Relaxed structures: Fm-3m Ag(110) on I-42d CuInS2(101)

6 cells of Ag(110) on 2 of CuInS2(101), with [1-10] along [010]; the film is strained by +1.1% and −4.8% in the plane and +1.3% along its normal. The learned potential PET-MAD placed the film on the substrate, for up to three pairs of terminations. DFT then relaxed up to 6 Å on each side of the interface, with the rest of the substrate held and the rest of the film rigid, and the same atoms of each slab alone.

The interface (Ag48Cu20In20S40), relaxed in r2SCAN+rVV10:
128
Lattice="5.4971 0 0 0 12.3887 0 0 0 50.4" pbc="T T F"
S 1.465 2.058 7.526
S 4.213 8.253 7.526
Cu 5.491 0.662 8.162
Cu 2.743 6.857 8.162
Cu 0.31 3.42 8.814
Cu 3.058 9.614 8.814
S 1.242 5.568 8.993
S 3.99 11.762 8.993
In 2.645 1.441 9.574
In 5.393 7.635 9.574
S 4.224 3.237 10.357
S 1.476 9.432 10.357
In 2.75 5.154 10.942
In 0.001 11.348 10.942
S 1.394 0.859 11.681
S 4.143 7.053 11.681
Cu 0.013 2.629 12.164
Cu 2.761 8.823 12.164
S 1.215 4.486 12.775
S 3.963 10.68 12.775
Cu 2.748 0.145 13.391
Cu 0 6.339 13.391
S 4.123 1.927 13.864
S 1.374 8.122 13.864
In 2.748 3.852 14.623
In 0 10.046 14.623
S 4.282 5.705 15.239
S 1.534 11.899 15.239
In 0 1.364 15.854
In 2.748 7.559 15.854
S 1.374 3.289 16.613
S 4.123 9.483 16.613
Cu 0 5.071 17.086
Cu 2.748 11.266 17.086
S 3.963 0.73 17.702
S 1.215 6.925 17.702
Cu 2.748 2.584 18.317
Cu 0 8.778 18.317
S 4.123 4.367 18.79
S 1.374 10.561 18.79
In 0 0.097 19.549
In 2.748 6.291 19.549
S 1.534 1.95 20.165
S 4.282 8.144 20.165
In 0 3.803 20.781
In 2.748 9.998 20.781
S 1.374 5.728 21.54
S 4.123 11.922 21.54
Cu 2.748 1.316 22.012
Cu 0 7.51 22.012
S 3.963 3.17 22.628
S 1.215 9.364 22.628
Cu 2.748 5.023 23.244
Cu 0 11.217 23.244
S 1.374 0.611 23.717
S 4.123 6.806 23.717
In 0 2.536 24.475
In 2.748 8.73 24.475
S 1.534 4.389 25.091
S 4.282 10.584 25.091
In 2.748 0.048 25.707
In 0 6.243 25.707
S 1.351 8.186 26.425
S 4.146 1.955 26.493
Cu 0.076 10.017 26.904
Cu 2.728 3.705 26.959
S 3.921 5.605 27.51
S 1.216 11.866 27.579
Cu 2.753 7.499 28.102
Cu 5.478 1.319 28.281
S 4.089 9.318 28.488
S 1.472 3.001 28.75
In 5.492 4.885 29.279
In 2.815 11.245 29.385
S 1.371 6.896 29.807
S 4.251 0.728 30.165
In 5.122 8.566 30.596
In 2.442 2.441 31.082
S 4.224 4.336 31.328
S 1.426 10.535 31.31
Ag 2.824 6.362 31.787
Ag 0.727 0.41 32.511
Ag 3.501 0.266 32.768
Ag 0.769 4.51 32.828
Ag 3.488 8.812 32.811
Ag 0.754 8.523 33.066
Ag 2.07 2.394 34.062
Ag 4.818 2.416 34.142
Ag 4.69 6.496 34.148
Ag 2.067 10.752 34.291
Ag 4.842 10.752 34.301
Ag 1.981 6.509 34.414
Ag 3.391 4.418 35.618
Ag 0.677 0.426 35.654
Ag 3.427 0.428 35.66
Ag 0.634 4.439 35.681
Ag 3.399 8.629 35.683
Ag 0.645 8.643 35.802
Ag 2.03 2.441 37.111
Ag 4.775 2.433 37.143
Ag 4.76 6.524 37.079
Ag 2.032 10.729 37.141
Ag 2.025 6.54 37.199
Ag 4.77 10.723 37.163
Ag 0.65 0.37 38.594
Ag 3.399 0.37 38.594
Ag 0.65 4.5 38.594
Ag 3.399 4.5 38.594
Ag 0.65 8.63 38.594
Ag 3.399 8.63 38.594
Ag 2.034 2.435 40.038
Ag 4.782 2.435 40.038
Ag 2.034 6.564 40.038
Ag 4.782 6.564 40.038
Ag 2.034 10.694 40.038
Ag 4.782 10.694 40.038
Ag 0.656 0.37 41.549
Ag 3.404 0.37 41.549
Ag 0.656 4.5 41.549
Ag 3.404 4.5 41.549
Ag 0.656 8.63 41.549
Ag 3.404 8.63 41.549
Ag 2.028 2.434 42.897
Ag 4.777 2.434 42.897
Ag 2.028 6.564 42.897
Ag 4.777 6.564 42.897
Ag 2.028 10.694 42.897
Ag 4.777 10.694 42.897

The strained slab of Fm-3m Ag(110) alone (Ag48), relaxed in r2SCAN+rVV10:
48
Lattice="5.4971 0 0 0 12.3887 0 0 0 24" pbc="T T F"
Ag 0.646 0.397 6.964
Ag 3.395 0.398 6.963
Ag 0.648 4.526 6.961
Ag 3.397 4.524 6.961
Ag 0.648 8.656 6.962
Ag 3.397 8.656 6.96
Ag 2.021 2.461 8.315
Ag 4.771 2.462 8.316
Ag 2.025 6.591 8.313
Ag 4.774 6.589 8.31
Ag 2.022 10.72 8.312
Ag 4.771 10.719 8.313
Ag 0.647 0.393 9.83
Ag 3.396 0.395 9.829
Ag 0.648 4.526 9.829
Ag 3.395 4.526 9.828
Ag 0.643 8.652 9.829
Ag 3.391 8.654 9.826
Ag 2.018 2.459 11.27
Ag 4.767 2.459 11.269
Ag 2.018 6.588 11.27
Ag 4.765 6.588 11.27
Ag 2.017 10.717 11.271
Ag 4.765 10.717 11.269
Ag 0.641 0.392 12.737
Ag 3.39 0.392 12.737
Ag 0.641 4.522 12.737
Ag 3.39 4.522 12.737
Ag 0.641 8.652 12.737
Ag 3.39 8.652 12.737
Ag 2.025 2.457 14.181
Ag 4.773 2.457 14.181
Ag 2.025 6.586 14.181
Ag 4.773 6.586 14.181
Ag 2.025 10.716 14.181
Ag 4.773 10.716 14.181
Ag 0.647 0.392 15.692
Ag 3.395 0.392 15.692
Ag 0.647 4.522 15.692
Ag 3.395 4.522 15.692
Ag 0.647 8.652 15.692
Ag 3.395 8.652 15.692
Ag 2.019 2.456 17.04
Ag 4.768 2.456 17.04
Ag 2.019 6.586 17.04
Ag 4.768 6.586 17.04
Ag 2.019 10.716 17.04
Ag 4.768 10.716 17.04

The interface (Ag48Cu20In20S40), relaxed in r2SCAN+rVV10:
128
Lattice="5.4971 0 0 0 12.3887 0 0 0 50.4" pbc="T T F"
S 1.353 5.666 7.408
S 4.101 11.86 7.408
S 4.359 3.288 8.609
S 1.611 9.483 8.609
In 3.139 1.217 8.692
In 0.39 7.411 8.692
In 2.766 5.019 9.273
In 0.017 11.214 9.273
S 1.266 0.827 10.19
S 4.014 7.021 10.19
Cu 5.394 2.672 10.548
Cu 2.646 8.867 10.548
S 1.237 4.461 11.192
S 3.985 10.655 11.192
Cu 2.767 0.115 11.794
Cu 0.018 6.309 11.794
S 4.109 1.922 12.304
S 1.361 8.117 12.304
In 2.748 3.852 13.052
In 0 10.046 13.052
S 4.282 5.705 13.668
S 1.534 11.899 13.668
In 0 1.364 14.284
In 2.748 7.559 14.284
S 1.374 3.289 15.042
S 4.123 9.483 15.042
Cu 0 5.071 15.515
Cu 2.748 11.266 15.515
S 3.963 0.73 16.131
S 1.215 6.925 16.131
Cu 2.748 2.584 16.747
Cu 0 8.778 16.747
S 4.123 4.367 17.219
S 1.374 10.561 17.219
In 0 0.097 17.978
In 2.748 6.291 17.978
S 1.534 1.95 18.594
S 4.282 8.144 18.594
In 0 3.803 19.21
In 2.748 9.998 19.21
S 1.374 5.728 19.969
S 4.123 11.922 19.969
Cu 2.748 1.316 20.441
Cu 0 7.51 20.441
S 3.963 3.17 21.057
S 1.215 9.364 21.057
Cu 2.748 5.023 21.673
Cu 0 11.217 21.673
S 1.374 0.611 22.146
S 4.123 6.806 22.146
In 0 2.536 22.905
In 2.748 8.73 22.905
S 1.534 4.389 23.52
S 4.282 10.584 23.52
In 2.748 0.048 24.136
In 0 6.243 24.136
S 4.123 1.972 24.895
S 1.374 8.167 24.895
Cu 2.748 3.755 25.368
Cu 0 9.95 25.368
S 3.963 5.609 25.983
S 1.215 11.803 25.983
Cu 5.481 1.245 26.605
Cu 2.754 7.472 26.604
S 1.353 3.043 27.039
S 4.131 9.251 27.046
In 0.001 4.974 27.809
In 2.752 11.149 27.847
S 1.497 6.835 28.43
S 4.309 0.614 28.479
In 2.703 2.424 29.021
In 0.042 8.766 29.065
S 4.053 4.416 29.794
S 1.368 10.711 29.882
Cu 2.989 6.353 30.02
Cu 0.105 0.213 30.316
S 3.865 8.228 30.747
Cu 5.47 3.153 30.83
S 1.576 1.756 31.095
Cu 2.78 10.044 31.599
Ag 4.285 12.02 32.733
Ag 1.528 12.016 32.835
Ag 1.535 3.865 32.911
Ag 1.63 7.86 32.899
Ag 4.267 3.835 33.02
Ag 4.411 7.848 33.075
Ag 0.158 1.69 34.271
Ag 2.92 1.701 34.297
Ag 0.22 10.004 34.265
Ag 2.959 10.006 34.266
Ag 0.216 5.83 34.375
Ag 2.938 5.84 34.378
Ag 4.316 12.037 35.748
Ag 1.563 3.748 35.796
Ag 4.312 3.753 35.826
Ag 1.567 7.943 35.775
Ag 4.318 7.935 35.824
Ag 1.562 12.051 35.767
Ag 0.189 1.7 37.239
Ag 2.937 1.697 37.238
Ag 0.192 5.85 37.246
Ag 2.938 5.847 37.247
Ag 0.19 9.992 37.228
Ag 2.938 9.99 37.219
Ag 1.564 3.779 38.683
Ag 4.313 3.779 38.683
Ag 1.564 7.909 38.683
Ag 4.313 7.909 38.683
Ag 1.564 12.038 38.683
Ag 4.313 12.038 38.683
Ag 0.199 1.714 40.128
Ag 2.948 1.714 40.128
Ag 0.199 5.844 40.128
Ag 2.948 5.844 40.128
Ag 0.199 9.973 40.128
Ag 2.948 9.973 40.128
Ag 1.57 3.779 41.638
Ag 4.318 3.779 41.638
Ag 1.57 7.909 41.638
Ag 4.318 7.909 41.638
Ag 1.57 12.039 41.638
Ag 4.318 12.039 41.638
Ag 0.194 1.714 42.986
Ag 2.942 1.714 42.986
Ag 0.194 5.843 42.986
Ag 2.942 5.843 42.986
Ag 0.194 9.973 42.986
Ag 2.942 9.973 42.986
